Relaxed crystal structures

TiGa2 (Cmmm), relaxed in r2SCAN:
{"group": "Cmmm", "cell": {"a": 12.154, "b": 3.856, "c": 3.951}, "sites": [["Ti", "4g", 0.3479, 0, 0], ["Ga", "4h", 0.1774, 0, 0.5], ["Ga", "2c", 0.5, 0, 0.5], ["Ga", "2a", 0, 0, 0]]}

TiGa2 (Cmcm), relaxed in r2SCAN:
{"group": "Cmcm", "cell": {"a": 3.841, "b": 13.389, "c": 3.698}, "sites": [["Ti", "4c", 0, 0.0875, 0.25], ["Ga", "4c", 0, 0.4307, 0.25], ["Ga", "4c", 0, 0.7479, 0.25]]}
